Relaxed structures: I41/amd Sn(110) on I4/mcm Hf2Si(211)

10 cells of Sn(110) on 3 of Hf2Si(211), with [1-15] along [11-3]; the film is strained by +3.0% and −4.0% in the plane and +0.9% along its normal. The learned potential PET-MAD placed the film on the substrate, for up to three pairs of terminations. DFT then relaxed up to 6 Å on each side of the interface, with the rest of the substrate held and the rest of the film rigid, and the same atoms of each slab alone.

The interface (Hf60Si30Sn60), relaxed in r2SCAN+rVV10:
150
Lattice="3.7676 8.1858 0 -12.1125 8.1858 0 0 0 38.4" pbc="T T F"
Si -8.89 7.603 7.343
Si -3.596 7.603 7.343
Si 1.697 7.603 7.343
Hf 0.448 3.167 7.711
Hf -6.372 11.352 7.711
Hf -1.078 11.352 7.711
Hf -7.586 5.221 7.979
Hf -2.293 5.221 7.979
Hf -9.112 13.407 7.979
Hf -11.593 8.109 8.063
Hf -6.3 8.109 8.063
Hf -1.007 8.109 8.063
Hf -2.26 1.966 8.414
Hf -9.079 10.152 8.414
Hf -3.786 10.152 8.414
Si -4.914 5.788 8.527
Si 0.379 5.788 8.527
Si -6.44 13.974 8.527
Si -0.908 3.881 9.92
Si -7.727 12.067 9.92
Si -2.434 12.067 9.92
Hf -8.836 7.619 10.146
Hf -3.542 7.619 10.146
Hf 1.751 7.619 10.146
Hf 0.495 1.545 10.45
Hf -6.324 9.731 10.45
Hf -1.03 9.731 10.45
Hf -3.557 4.382 10.584
Hf 1.737 4.382 10.584
Hf -5.082 12.568 10.584
Hf -6.302 6.471 10.9
Hf -1.009 6.471 10.9
Hf -7.828 14.657 10.9
Si -2.151 2.035 11.184
Si -8.97 10.221 11.184
Si -3.677 10.221 11.184
Si -10.229 8.362 12.444
Si -4.935 8.362 12.444
Si 0.358 8.362 12.444
Hf -0.77 3.922 12.682
Hf -7.589 12.107 12.682
Hf -2.296 12.107 12.682
Hf -8.838 6.015 13.002
Hf -3.545 6.015 13.002
Hf 1.749 6.015 13.002
Hf -0.763 0.665 13.158
Hf -7.582 8.851 13.158
Hf -2.289 8.851 13.158
Hf -3.537 2.759 13.478
Hf -10.357 10.945 13.478
Hf -5.063 10.945 13.478
Si -6.191 6.504 13.716
Si -0.898 6.504 13.716
Si -7.717 14.69 13.716
Si -2.161 4.648 14.988
Si -8.983 12.845 14.989
Si -3.689 12.837 14.985
Hf -10.098 8.401 15.213
Hf -4.805 8.384 15.214
Hf 0.492 8.389 15.209
Hf -2.307 10.504 15.547
Hf -0.78 2.322 15.551
Hf -7.603 10.508 15.562
Hf -4.817 5.115 15.726
Hf 0.48 5.126 15.735
Hf -6.335 13.312 15.735
Hf -7.576 7.224 16.015
Hf -2.272 7.221 15.973
Hf 3.014 7.235 16.009
Si -4.944 10.958 16.249
Si -3.421 2.776 16.253
Si -10.253 10.972 16.281
Si -6.213 9.108 17.431
Si -0.925 9.099 17.417
Si -11.508 9.154 17.43
Hf -2.098 4.671 17.766
Hf -8.904 12.868 17.753
Hf -3.612 12.878 17.753
Hf -4.896 6.767 18.101
Hf 0.43 6.789 18.094
Hf -6.4 14.975 18.101
Hf -2.049 1.423 18.214
Hf -8.844 9.584 18.211
Hf -3.569 9.572 18.203
Hf -4.813 3.452 18.505
Hf -6.317 11.646 18.507
Hf 0.491 3.486 18.63
Si -2.317 7.244 18.674
Si 3.065 7.293 18.722
Si -7.565 7.244 18.775
Sn -11.175 8.897 20.166
Sn -5.908 8.936 20.163
Sn -0.772 9.038 20.174
Sn -3.664 11.399 20.405
Sn 1.993 5.654 20.506
Sn -8.786 11.284 20.524
Sn -2.149 3.054 20.552
Sn -1.091 5.787 20.563
Sn -5.452 13.745 20.575
Sn -5.392 5.43 20.701
Sn 0.646 3.026 22.453
Sn -7.355 6.35 22.71
Sn -3.391 7.668 22.697
Sn -3.418 4.512 22.798
Sn -7.408 9.36 22.762
Sn -7.438 12.713 22.825
Sn -7.706 15.805 22.901
Sn 0.579 6.142 23.033
Sn 0.434 9.18 22.958
Sn -3.606 10.819 23.182
Sn -0.977 1.482 24.69
Sn -5.187 12.981 24.739
Sn -9.296 8.03 24.843
Sn -1.273 11.229 24.795
Sn -9.322 11.308 24.783
Sn -1.288 4.572 24.895
Sn -5.17 6.411 24.866
Sn -1.415 7.904 24.93
Sn 2.725 6.279 24.991
Sn -5.425 9.449 24.957
Sn -3.006 2.64 26.923
Sn 0.923 4.277 26.923
Sn -3.087 5.914 26.923
Sn -7.098 7.551 26.923
Sn 0.843 7.551 26.923
Sn -11.108 9.189 26.923
Sn -3.168 9.189 26.923
Sn -7.178 10.826 26.923
Sn -3.249 12.463 26.923
Sn -7.259 14.1 26.923
Sn -1.03 3.437 29.075
Sn -5.04 5.074 29.075
Sn -9.051 6.711 29.075
Sn -1.111 6.711 29.075
Sn -5.121 8.348 29.075
Sn 2.819 8.348 29.075
Sn -9.132 9.985 29.075
Sn -1.192 9.985 29.075
Sn -5.202 11.622 29.075
Sn -9.213 13.26 29.075
Sn 0.982 2.636 31.093
Sn -3.029 4.273 31.093
Sn -7.04 5.91 31.093
Sn 0.901 5.91 31.093
Sn -11.05 7.547 31.093
Sn -3.11 7.547 31.093
Sn -7.12 9.185 31.093
Sn 0.82 9.185 31.093
Sn -3.191 10.822 31.093
Sn -7.201 12.459 31.093

The strained slab of I41/amd Sn(110) alone (Sn60), relaxed in r2SCAN+rVV10:
60
Lattice="3.7676 8.1858 0 -12.1125 8.1858 0 0 0 24" pbc="T T F"
Sn -0.49 0.941 6.792
Sn -0.569 4.218 6.795
Sn -4.58 5.854 6.795
Sn -8.591 7.49 6.795
Sn -0.65 7.49 6.794
Sn -4.661 9.127 6.793
Sn -8.671 10.764 6.793
Sn -0.731 10.764 6.794
Sn -4.743 12.401 6.793
Sn -8.755 14.039 6.793
Sn 1.225 2.671 8.753
Sn -2.785 4.308 8.755
Sn -6.797 5.946 8.755
Sn 1.145 5.946 8.757
Sn -10.808 7.583 8.754
Sn -2.866 7.583 8.755
Sn -6.877 9.22 8.755
Sn 1.063 9.219 8.755
Sn -2.948 10.857 8.754
Sn -6.959 12.495 8.754
Sn -0.849 2.331 10.93
Sn -4.859 3.968 10.931
Sn -0.93 5.606 10.931
Sn -4.94 7.242 10.931
Sn 3.001 7.243 10.932
Sn -8.951 8.878 10.931
Sn -1.01 8.881 10.931
Sn -5.021 10.516 10.931
Sn -9.032 12.151 10.93
Sn -5.103 13.789 10.93
Sn -3.016 2.688 12.991
Sn 0.913 4.326 12.991
Sn -3.097 5.963 12.991
Sn -7.108 7.6 12.991
Sn 0.832 7.6 12.991
Sn -11.118 9.237 12.991
Sn -3.178 9.237 12.991
Sn -7.189 10.874 12.991
Sn -3.259 12.511 12.991
Sn -7.27 14.149 12.991
Sn -1.04 3.485 15.143
Sn -5.051 5.122 15.143
Sn -9.061 6.759 15.143
Sn -1.121 6.759 15.143
Sn -5.132 8.397 15.143
Sn 2.808 8.397 15.143
Sn -9.142 10.034 15.143
Sn -1.202 10.034 15.143
Sn -5.213 11.671 15.143
Sn -9.223 13.308 15.143
Sn 0.971 2.684 17.16
Sn -3.039 4.322 17.16
Sn -7.05 5.959 17.16
Sn 0.89 5.959 17.16
Sn -11.06 7.596 17.16
Sn -3.12 7.596 17.16
Sn -7.131 9.233 17.16
Sn 0.809 9.233 17.16
Sn -3.201 10.87 17.16
Sn -7.212 12.507 17.16
